Relaxed structures from a DFT study of the aqueous equilibrium [Cr(H2O)6]³⁺ + C2H8N2 ⇌ [Cr(C2H8N2)(H2O)4]³⁺ + 2 H2O; ligand, in any protonation state: ethylenediamine

They can include metastable forms and fragments. Learned potentials proposed many of the starting structures.

A dissolved species (2 C, 1 Cr, 18 H, 2 N and 5 O atoms, charge +3, quartet), relaxed in B3LYP-D4 in a continuum of water:
28
pbc="F F F"
Cr 0.69 -0.84 0.331
N 0.5 1.225 0.479
C -0.791 1.958 0.365
C -1.25 2.191 -1.064
N -1.745 0.959 -1.741
H 1.169 1.622 -0.192
H 0.897 1.448 1.399
H -0.664 2.951 0.821
H -1.554 1.42 0.944
H -2.07 2.92 -1.056
H -0.433 2.595 -1.679
H -2.558 0.563 -1.254
H -2.039 1.167 -2.703
O 1.01 -2.867 0.315
O 2.674 -0.628 0.006
O 0.323 -0.735 -1.504
O 1.114 -0.884 2.357
O -1.25 -1.17 0.776
H 1.734 -3.185 -0.253
H 0.243 -3.434 0.126
H 3.22 -0.212 0.696
H 2.946 -0.242 -0.844
H 0.257 -1.599 -1.94
H -0.984 0.214 -1.774
H 1.32 -1.759 2.729
H 0.493 -0.466 2.978
H -1.448 -1.645 1.602
H -1.802 -1.568 0.081

A dissolved species (2 C, 1 Cr, 16 H, 2 N and 4 O atoms, charge +3, quartet), relaxed in B3LYP-D4 in a continuum of water:
25
pbc="F F F"
Cr 0.537 -0.359 0.164
N -1.438 -0.147 0.684
C -2.132 0.695 -0.331
C -1.193 1.825 -0.713
N 0.118 1.219 -1.081
H -1.484 0.301 1.606
H -1.907 -1.054 0.781
H -3.082 1.079 0.066
H -2.347 0.058 -1.201
H -1.025 2.495 0.141
H -1.595 2.415 -1.548
H 0.093 0.878 -2.049
H 0.864 1.923 -1.052
O 0.091 -1.666 -1.293
O 2.475 -0.44 -0.438
O 1.057 0.956 1.595
O 0.813 -1.869 1.492
H 2.74 -1.17 -1.024
H 0.134 -2.561 1.579
H 1.285 0.589 2.468
H -0.665 -1.52 -1.889
H 1.673 -2.325 1.472
H 1.732 1.629 1.389
H 3.177 -0.342 0.229
H 0.077 -2.609 -1.048

A dissolved species (2 C, 1 Cr, 18 H, 2 N and 5 O atoms, charge +3, quartet), relaxed in B3LYP-D4 in a continuum of water:
28
pbc="F F F"
Cr 0.945 -0.152 -0.605
N -2.433 -0.864 0.782
C -2.102 0.193 1.776
C -1.204 1.287 1.225
N 0.218 0.879 1.048
H -1.544 -1.311 0.395
H -2.964 -0.48 -0.01
H -3.045 0.645 2.109
H -1.634 -0.302 2.638
H -1.235 2.115 1.948
H -1.587 1.669 0.269
H 0.516 0.342 1.872
H 0.785 1.733 1.082
O 2.518 -0.711 0.536
O 1.802 -1.088 -2.22
O -0.04 -1.66 -0.09
O -0.483 0.507 -1.869
O 1.993 1.553 -1.153
H -0.646 1.466 -1.91
H 2.285 -1.914 -2.043
H 2.503 -1.623 0.874
H 0.008 -2.399 -0.717
H 2.599 1.967 -0.515
H 3.413 -0.55 0.188
H 2.485 1.49 -1.99
H -1.353 0.074 -1.852
H -3.012 -1.598 1.207
H 1.216 -1.271 -2.975

A dissolved species (2 C, 1 Cr, 18 H, 2 N and 5 O atoms, charge +3, quartet), relaxed in B3LYP-D4 in a continuum of water:
28
pbc="F F F"
Cr 0.392 0.124 -1.047
N -0.875 -1.597 2.06
C -0.715 -0.183 2.508
C -1.337 0.811 1.535
N -0.401 1.285 0.481
H -0.682 -1.679 1.015
H -1.837 -1.924 2.214
H -1.196 -0.093 3.489
H 0.359 0.009 2.636
H -1.664 1.688 2.112
H -2.227 0.387 1.049
H 0.406 1.72 0.944
H -0.865 2.058 -0.011
O 1.923 -0.428 0.15
O 1.306 -0.808 -2.634
O -0.602 -1.388 -0.575
O -1.051 0.719 -2.333
O 1.438 1.834 -1.572
H -1.137 1.669 -2.526
H 0.73 -1.083 -3.368
H 1.945 -1.362 0.42
H -0.38 -2.179 -1.092
H 1.962 1.773 -2.39
H 2.824 -0.193 -0.13
H 2.013 2.264 -0.916
H -1.947 0.379 -2.168
H -0.253 -2.229 2.577
H 1.871 -1.573 -2.428

A dissolved species with 12 outer waters (2 C, 1 Cr, 42 H, 2 N and 17 O atoms, charge +3, quartet), relaxed in B3LYP-D4 in a continuum of water:
64
pbc="F F F"
Cr -0.451 0.803 -0.386
N -2.182 -0.763 2.542
C -2.038 0.647 2.996
C -2.477 1.655 1.938
N -1.394 2.054 1.006
H -1.917 -0.847 1.511
H -3.155 -1.076 2.628
H -2.648 0.77 3.899
H -0.987 0.807 3.272
H -2.831 2.557 2.459
H -3.322 1.265 1.351
H -0.626 2.448 1.561
H -1.745 2.841 0.445
O 0.769 0.168 1.053
O 0.543 -0.261 -1.823
O -1.63 -0.678 -0.06
O -1.633 1.509 -1.878
O 0.721 2.436 -0.747
H -1.966 2.435 -1.738
H -0.076 -0.83 -2.37
H 0.793 -0.828 1.189
H -1.23 -1.532 -0.307
H 1.375 2.308 -1.477
H 1.711 0.489 1.098
H 1.212 2.855 0.019
H -2.419 0.931 -2.058
H -1.589 -1.409 3.099
H 1.257 -0.87 -1.472
O 2.02 3.412 1.338
H 2.64 2.648 1.412
H 2.577 4.185 1.159
O 2.537 -1.794 -0.939
H 3.284 -1.153 -0.993
H 2.369 -1.956 0.006
O -2.406 3.974 -1.188
H -3.322 4.235 -1.373
H -1.86 4.691 -1.548
O 4.249 0.336 -1.196
H 5.171 0.366 -1.492
H 3.723 0.854 -1.852
O 2.363 1.603 -2.733
H 2.421 1.975 -3.626
H 1.714 0.867 -2.776
O -1.16 -1.87 -3.105
H -2.031 -1.445 -2.977
H -1.115 -2.526 -2.375
O -0.348 -2.568 3.871
H -0.688 -3.421 4.185
H 0.187 -2.225 4.605
O 0.9 -2.431 1.389
H 0.493 -2.582 2.272
H 0.292 -2.839 0.733
O -3.406 -0.484 -2.011
H -2.928 -0.658 -1.152
H -4.355 -0.46 -1.815
O 3.307 1.019 1.253
H 3.825 0.609 1.963
H 3.769 0.798 0.405
O -0.632 -3.391 -0.769
H 0.162 -3.785 -1.219
H -1.218 -4.136 -0.565
O 1.667 -4.189 -1.967
H 1.606 -4.187 -2.935
H 2.133 -3.354 -1.735

A dissolved species with 12 outer waters (2 C, 1 Cr, 40 H, 2 N and 16 O atoms, charge +3, quartet), relaxed in B3LYP-D4 in a continuum of water:
61
pbc="F F F"
Cr -0.359 0.59 -0.018
N -2.188 0.764 0.922
C -3.093 1.615 0.105
C -2.271 2.741 -0.496
N -1.098 2.138 -1.179
H -2.04 1.191 1.841
H -2.63 -0.152 1.09
H -3.922 2.004 0.712
H -3.515 0.984 -0.691
H -1.897 3.409 0.293
H -2.87 3.339 -1.199
H -1.38 1.788 -2.098
H -0.375 2.853 -1.362
O -1.157 -0.732 -1.284
O 1.397 0.431 -1.045
O 0.352 2.006 1.2
O 0.2 -0.826 1.311
H 1.607 -0.522 -1.275
H -0.346 -1.668 1.404
H 0.467 1.72 2.147
H -1.101 -0.499 -2.26
H 1.161 -1.094 1.294
H 1.151 2.546 0.932
H 2.224 0.754 -0.597
H -0.883 -1.687 -1.203
O 2.79 -1.486 1.142
H 3.156 -2.158 1.737
H 2.714 -1.908 0.253
O -0.385 -3.278 -1.008
H -0.699 -3.389 -0.074
H -0.834 -3.952 -1.541
O 2.039 -2.126 -1.399
H 2.528 -2.443 -2.173
H 1.216 -2.669 -1.336
O -1.017 0.046 -3.806
H -0.917 -0.66 -4.463
H -0.195 0.589 -3.871
O -1.245 -3.001 1.503
H -2.178 -2.682 1.475
H -1.147 -3.568 2.307
O 2.491 3.346 0.427
H 3.118 2.587 0.438
H 2.857 4.017 1.024
O 0.371 0.853 3.599
H 0.303 0.029 3.077
H 1.204 0.776 4.09
O 1.12 4.012 -1.954
H 1.688 3.799 -1.183
H 1.296 3.302 -2.604
O 3.726 0.93 0.243
H 4.501 0.786 -0.321
H 3.58 0.081 0.724
O 1.237 1.628 -3.542
H 1.413 1.181 -2.682
H 2.007 1.434 -4.098
O -3.69 -1.807 1.25
H -4.318 -1.87 1.987
H -4.201 -2.057 0.463
O -0.978 -4.577 3.72
H -0.4 -5.344 3.58
H -0.586 -4.113 4.477
